Relaxed structures: BiClTe on ZrS3

In the stack, the two sheets are strained by up to about 3% to share a cell.

The stack (Bi11Cl11S54Te11Zr18), relaxed in r2SCAN+rVV10:
105
Lattice="11.0738 0 0 0.4074 15.3858 0 0 0 26.8406" pbc="T T F"
S 2.854 2.251 7.013
S 6.545 2.252 7.013
S 10.237 2.251 7.013
S 2.86 4.313 7.018
S 6.55 4.313 7.018
S 10.242 4.313 7.018
S 2.986 7.386 7.015
S 6.678 7.386 7.015
S 10.369 7.386 7.015
S 2.995 9.448 7.023
S 6.686 9.448 7.023
S 10.378 9.448 7.023
S 3.122 12.508 7.016
S 6.813 12.509 7.016
S 10.504 12.509 7.016
S 3.133 14.57 7.018
S 6.825 14.57 7.019
S 10.515 14.57 7.019
Zr 1.011 3.279 8.571
Zr 4.702 3.28 8.572
Zr 8.393 3.281 8.571
Zr 1.146 8.412 8.576
Zr 4.837 8.413 8.574
Zr 8.529 8.412 8.574
Zr 1.281 13.539 8.573
Zr 4.972 13.538 8.573
Zr 8.663 13.539 8.574
S 0.942 0.712 9.483
S 4.634 0.714 9.482
S 8.323 0.72 9.483
S 1.078 5.843 9.484
S 4.769 5.849 9.483
S 8.461 5.849 9.484
S 1.213 10.976 9.493
S 4.905 10.975 9.492
S 8.597 10.977 9.493
S 2.855 3.277 10.429
S 6.548 3.281 10.429
S 10.238 3.279 10.43
S 2.993 8.407 10.434
S 6.684 8.41 10.435
S 10.375 8.409 10.434
S 3.126 13.534 10.434
S 6.817 13.538 10.433
S 10.51 13.536 10.433
Zr 2.785 0.706 11.336
Zr 6.476 0.719 11.339
Zr 10.165 0.713 11.336
Zr 2.927 5.839 11.339
Zr 10.312 5.845 11.339
Zr 6.619 5.851 11.337
Zr 3.056 10.967 11.348
Zr 6.75 10.976 11.348
Zr 10.44 10.972 11.35
S 8.331 1.732 12.928
S 0.944 1.752 12.863
S 4.627 1.752 12.876
S 1.075 4.818 12.92
S 4.776 4.799 12.871
S 8.461 4.802 12.866
S 1.096 6.88 12.882
S 4.773 6.86 12.92
S 8.476 6.863 12.915
S 1.204 9.937 12.912
S 4.911 9.94 12.907
S 8.59 9.938 12.909
S 1.215 11.999 12.917
S 4.894 12.002 12.902
S 8.601 12 12.921
S 1.333 15.077 12.912
S 5.036 15.075 12.912
S 8.714 15.056 12.865
Te 8.095 3.901 16.447
Te 4.099 5.307 16.449
Te 11.183 6.7 16.443
Te 7.198 8.105 16.425
Te 3.213 9.501 16.425
Te 10.302 10.901 16.429
Te 6.318 12.301 16.43
Te 2.327 13.699 16.431
Te 9.414 15.1 16.45
Te 5.011 1.107 16.458
Te 1.015 2.515 16.451
Bi 0.318 0.168 18.221
Bi 7.4 1.566 18.231
Bi 3.406 2.968 18.226
Bi 10.487 4.366 18.224
Bi 6.502 5.768 18.214
Bi 2.508 7.167 18.216
Bi 9.59 8.564 18.207
Bi 5.603 9.96 18.205
Bi 1.618 11.358 18.207
Bi 8.701 12.754 18.214
Bi 4.709 14.15 18.217
Cl 4.886 7.624 19.849
Cl 0.895 9.025 19.847
Cl 7.987 10.425 19.848
Cl 3.998 11.813 19.85
Cl 2.703 0.626 19.854
Cl 9.779 2.023 19.86
Cl 5.788 3.428 19.855
Cl 1.8 4.831 19.852
Cl 8.873 6.231 19.851
Cl 11.087 13.214 19.851
Cl 7.102 14.612 19.853
